Relaxed crystal structures

MgHfS3 (Fddd), relaxed in r2SCAN:
{"group": "Fddd", "origin": 2, "cell": {"a": 10.569, "b": 7.388, "c": 21.766}, "sites": [["Hf", "16g", 0.125, 0.125, 0.0409], ["Mg", "16g", 0.125, 0.125, 0.3761], ["S", "16f", 0.125, 0.3629, 0.125], ["S", "32h", 0.1155, 0.3801, 0.4582]]}

MgHfS3 (Fddd), relaxed in r2SCAN:
{"group": "Fddd", "origin": 2, "cell": {"a": 10.182, "b": 7.327, "c": 22.344}, "sites": [["Mg", "16g", 0.125, 0.125, 0.0428], ["Hf", "16g", 0.125, 0.125, 0.3788], ["S", "16f", 0.125, 0.3718, 0.125], ["S", "32h", 0.1243, 0.3832, 0.4539]]}

MgHf4S5 (P63/mmc), relaxed in r2SCAN:
{"group": "P6_3/mmc", "cell": {"a": 3.436, "c": 33.483}, "sites": [["Mg", "2a", 0, 0, 0], ["S", "4f", "1/3", "2/3", 0.0469], ["Hf", "4f", "2/3", "1/3", 0.0981], ["S", "4f", "1/3", "2/3", 0.1483], ["Hf", "4f", "2/3", "1/3", 0.199], ["S", "2c", "1/3", "2/3", 0.25]]}

Mg3Hf2Ta2S8 (Cm), relaxed in r2SCAN:
{"group": "Cm", "cell": {"a": 11.911, "b": 6.851, "c": 6.732, "beta": 107.02}, "sites": [["Ta", "2a", 0, 0, 0], ["Ta", "2a", 0.0006, 0.5, -0.0027], ["Hf", "4b", 0.2571, 0.2511, 0.0044], ["S", "2a", 0.2063, 0, 0.2533], ["S", "2a", 0.209, 0.5, 0.2589], ["S", "4b", 0.4652, 0.2513, 0.25], ["S", "2a", 0.1262, 0, 0.7518], ["S", "2a", 0.126, 0.5, 0.7527], ["S", "4b", 0.3812, 0.2482, 0.7518], ["Mg", "2a", 0.9198, 0, 0.4985], ["Mg", "4b", 0.1696, 0.2498, 0.5042]]}

Mg3Hf2Ta2S8 (Cm), relaxed in PBEsol:
{"group": "Cm", "cell": {"a": 11.803, "b": 6.792, "c": 6.705, "beta": 106.96}, "sites": [["Ta", "2a", 0, 0, 0], ["Ta", "2a", 0.0007, 0.5, -0.0022], ["Hf", "4b", 0.2558, 0.2512, 0.0042], ["S", "2a", 0.2059, 0, 0.2522], ["S", "2a", 0.2072, 0.5, 0.2556], ["S", "4b", 0.4644, 0.2505, 0.2485], ["S", "2a", 0.1257, 0, 0.7547], ["S", "2a", 0.1244, 0.5, 0.7528], ["S", "4b", 0.3812, 0.2477, 0.7529], ["Mg", "2a", 0.9191, 0, 0.4974], ["Mg", "4b", 0.1693, 0.2495, 0.5052]]}

Mg3Hf2Ta2S8 (P2/m), relaxed in PBEsol:
{"group": "P2/m", "cell": {"a": 5.902, "b": 3.42, "c": 12.777, "beta": 89.95}, "sites": [["Mg", "1a", 0, 0, 0], ["Mg", "1e", 0.5, 0.5, 0], ["Mg", "1c", 0, 0, 0.5], ["Hf", "2m", 0.0043, 0, 0.2512], ["Ta", "2n", 0.4949, 0.5, 0.2513], ["S", "2m", 0.3382, 0, 0.1259], ["S", "2n", 0.8284, 0.5, 0.1241], ["S", "2m", 0.3416, 0, 0.3728], ["S", "2n", 0.8241, 0.5, 0.3751]]}

Mg3Hf2Ta2S8 (P2/m), relaxed in PBEsol:
{"group": "P2/m", "cell": {"a": 5.884, "b": 3.401, "c": 12.944, "beta": 89.59}, "sites": [["Mg", "1a", 0, 0, 0], ["Mg", "1e", 0.5, 0.5, 0], ["Mg", "1c", 0, 0, 0.5], ["Hf", "2m", 0.6593, 0, 0.2518], ["Ta", "2n", 0.1655, 0.5, 0.2476], ["S", "2m", 0.3278, 0, 0.1233], ["S", "2n", 0.8346, 0.5, 0.1229], ["S", "2m", 0.3195, 0, 0.3688], ["S", "2n", 0.8388, 0.5, 0.373]]}

Mg2Hf5S8 (P2/m), relaxed in r2SCAN:
{"group": "P2/m", "cell": {"a": 6.076, "b": 3.483, "c": 12.93, "beta": 89.33}, "sites": [["Mg", "1a", 0, 0, 0], ["Mg", "1e", 0.5, 0.5, 0], ["Hf", "1c", 0, 0, 0.5], ["Hf", "2m", -0.0027, 0, 0.2499], ["Hf", "2n", 0.4887, 0.5, 0.2525], ["S", "2m", 0.3308, 0, 0.1211], ["S", "2n", 0.8287, 0.5, 0.1214], ["S", "2m", 0.3224, 0, 0.3754], ["S", "2n", 0.8228, 0.5, 0.3773]]}

Mg3Hf2Ta2S8 (P1), relaxed in r2SCAN:
{"group": "P1", "cell": {"a": 5.939, "b": 6.866, "c": 6.725, "alpha": 89.96, "beta": 107.11, "gamma": 90.08}, "sites": [["Ta", "1a", 0, 0, 0], ["Ta", "1a", 0.5063, 0.2454, 0.0042], ["Hf", "1a", -0.0051, 0.4964, 0.0039], ["Hf", "1a", 0.5049, 0.7525, 0.0066], ["S", "1a", 0.41, 0.0039, 0.2497], ["S", "1a", 0.4232, 0.4928, 0.2612], ["S", "1a", 0.915, 0.243, 0.2532], ["S", "1a", 0.9254, 0.7523, 0.2588], ["S", "1a", 0.2484, 0.0022, 0.758], ["S", "1a", 0.2556, 0.4956, 0.7522], ["S", "1a", 0.7497, 0.2425, 0.7542], ["S", "1a", 0.7543, 0.7538, 0.7515], ["Mg", "1a", 0.8376, 0.4988, 0.5023], ["Mg", "1a", 0.3317, 0.2388, 0.5042], ["Mg", "1a", 0.3394, 0.7601, 0.5038]]}

Mg3Hf2Nb2S8 (Cm), relaxed in r2SCAN:
{"group": "Cm", "cell": {"a": 11.966, "b": 6.886, "c": 6.722, "beta": 107.14}, "sites": [["Nb", "2a", 0, 0, 0], ["Nb", "2a", 0.0007, 0.5, -0.0019], ["Hf", "4b", 0.2584, 0.2512, 0.0047], ["S", "2a", 0.2079, 0, 0.2531], ["S", "2a", 0.2107, 0.5, 0.2591], ["S", "4b", 0.465, 0.2516, 0.252], ["S", "2a", 0.1277, 0, 0.7515], ["S", "2a", 0.1278, 0.5, 0.7531], ["S", "4b", 0.3803, 0.2482, 0.7512], ["Mg", "2a", 0.9204, 0, 0.5002], ["Mg", "4b", 0.17, 0.2496, 0.5025]]}
